Relaxed crystal structures

Zn3InAsSe3 (Pmm2), relaxed in HSE06:
{"group": "Pmm2", "cell": {"a": 4.132, "b": 8.231, "c": 5.776}, "sites": [["In", "1a", 0, 0, 0], ["Zn", "2h", 0.5, 0.2519, 0.4831], ["Zn", "1b", 0, 0.5, -0.0016], ["As", "1c", 0.5, 0, 0.2638], ["Se", "2g", 0, 0.2625, 0.7319], ["Se", "1d", 0.5, 0.5, 0.2386]]}

ZnInAl2As3Se (Pmm2), relaxed in HSE06:
{"group": "Pmm2", "cell": {"a": 4.088, "b": 8.199, "c": 5.792}, "sites": [["In", "1a", 0, 0, 0], ["Al", "2h", 0.5, 0.2507, 0.516], ["Zn", "1b", 0, 0.5, 0.0016], ["As", "1c", 0.5, 0, 0.2803], ["As", "2g", 0, 0.2636, 0.7484], ["Se", "1d", 0.5, 0.5, 0.2662]]}

MgInAl2As3Se (Pmm2), relaxed in HSE06:
{"group": "Pmm2", "cell": {"a": 4.107, "b": 8.261, "c": 5.917}, "sites": [["In", "1a", 0, 0, 0], ["Al", "2h", 0.5, 0.243, 0.5212], ["Mg", "1b", 0, 0.5, 0.0188], ["As", "1c", 0.5, 0, 0.2758], ["As", "2g", 0, 0.2583, 0.7459], ["Se", "1d", 0.5, 0.5, 0.2905]]}

ZnInAl3As4Se (Cm), relaxed in HSE06:
{"group": "Cm", "cell": {"a": 21.181, "b": 4.076, "c": 5.78, "beta": 105.8}, "sites": [["In", "2a", 0, 0, 0], ["Al", "2a", 0.6021, 0, 0.6171], ["Zn", "2a", 0.2041, 0, 0.1997], ["Al", "2a", 0.8012, 0, 0.8118], ["Al", "2a", 0.3988, 0, 0.3988], ["As", "2a", 0.502, 0, 0.2828], ["As", "2a", 0.107, 0, 0.8557], ["Se", "2a", 0.7013, 0, 0.4662], ["As", "2a", 0.302, 0, 0.0504], ["As", "2a", 0.8937, 0, 0.6337]]}

ZnInAlAs2Se (Cm), relaxed in HSE06:
{"group": "Cm", "cell": {"a": 13.68, "b": 4.135, "c": 5.809, "beta": 115.08}, "sites": [["In", "2a", 0, 0, 0], ["Al", "2a", 0.6581, 0, 0.6526], ["Zn", "2a", 0.3222, 0, 0.3079], ["As", "2a", 0.492, 0, 0.2612], ["As", "2a", 0.1668, 0, 0.8913], ["Se", "2a", 0.8177, 0, 0.5599]]}

ZnInAl2As3Se (Pm), relaxed in HSE06:
{"group": "Pm", "cell": {"a": 8.201, "b": 4.1, "c": 5.782, "beta": 90.04}, "sites": [["In", "1a", 0, 0, 0], ["Zn", "1b", 0.2753, 0.5, 0.482], ["Al", "1a", 0.5168, 0, 0.9915], ["Al", "1b", 0.7563, 0.5, 0.4799], ["As", "1b", 0.0159, 0.5, 0.2724], ["Se", "1a", 0.2743, 0, 0.7425], ["As", "1b", 0.5149, 0.5, 0.2283], ["As", "1a", 0.7478, 0, 0.7199]]}

ZnInAl2As3Se (R3m), relaxed in HSE06:
{"group": "R3m", "cell": {"a": 4.099, "c": 40.156}, "sites": [["Zn", "3a", 0, 0, 0], ["As", "3a", 0, 0, 0.0605], ["Al", "3a", 0, 0, 0.746], ["As", "3a", 0, 0, 0.8073], ["In", "3a", 0, 0, 0.4988], ["As", "3a", 0, 0, 0.565], ["Al", "3a", 0, 0, 0.2503], ["Se", "3a", 0, 0, 0.3107]]}

ZnInAl3As4Se (R3m), relaxed in HSE06:
{"group": "R3m", "cell": {"a": 4.083, "c": 50.039}, "sites": [["Zn", "3a", 0, 0, 0], ["As", "3a", 0, 0, 0.0484], ["Al", "3a", 0, 0, 0.3971], ["As", "3a", 0, 0, 0.4463], ["In", "3a", 0, 0, 0.7998], ["As", "3a", 0, 0, 0.8528], ["Al", "3a", 0, 0, 0.2015], ["As", "3a", 0, 0, 0.2511], ["Al", "3a", 0, 0, 0.5998], ["Se", "3a", 0, 0, 0.6482]]}

ZnInAl3As4Se (P1), relaxed in HSE06:
{"group": "P1", "cell": {"a": 7.065, "b": 7.067, "c": 16.805, "alpha": 86, "beta": 81.98, "gamma": 60.01}, "sites": [["Zn", "1a", 0, 0, 0], ["Zn", "1a", 0.3266, 0.338, 0.001], ["Zn", "1a", 0.6618, 0.6738, 0.9999], ["In", "1a", 0.459, 0.6759, 0.6023], ["In", "1a", 0.5317, 0.3333, 0.4003], ["In", "1a", 0.7294, 0.3345, 0.8045], ["Al", "1a", 0.0591, 0.6697, 0.8047], ["Al", "1a", 0.129, 0.3366, 0.6019], ["Al", "1a", 0.1942, 0.0069, 0.3991], ["Al", "1a", 0.2619, 0.6722, 0.2013], ["Al", "1a", 0.3944, 0.0075, 0.8045], ["Al", "1a", 0.5963, 0.0019, 0.2009], ["Al", "1a", 0.7988, 0.9972, 0.6019], ["Al", "1a", 0.8669, 0.6692, 0.3989], ["Al", "1a", 0.9305, 0.3377, 0.2004], ["As", "1a", 0.0636, 0.9848, 0.8546], ["As", "1a", 0.096, 0.6676, 0.6554], ["As", "1a", 0.1634, 0.3369, 0.4526], ["As", "1a", 0.2451, 0.0058, 0.2491], ["As", "1a", 0.3602, 0.3391, 0.8558], ["As", "1a", 0.4448, 0.0227, 0.6551], ["As", "1a", 0.5146, 0.6887, 0.4445], ["As", "1a", 0.5829, 0.336, 0.2422], ["As", "1a", 0.709, 0.6876, 0.8546], ["As", "1a", 0.7957, 0.3193, 0.6468], ["As", "1a", 0.8645, 0.9838, 0.4526], ["As", "1a", 0.9148, 0.67, 0.249], ["Se", "1a", 0.3121, 0.67, 0.056], ["Se", "1a", 0.6449, 0.0041, 0.0554], ["Se", "1a", 0.9764, 0.3376, 0.055]]}
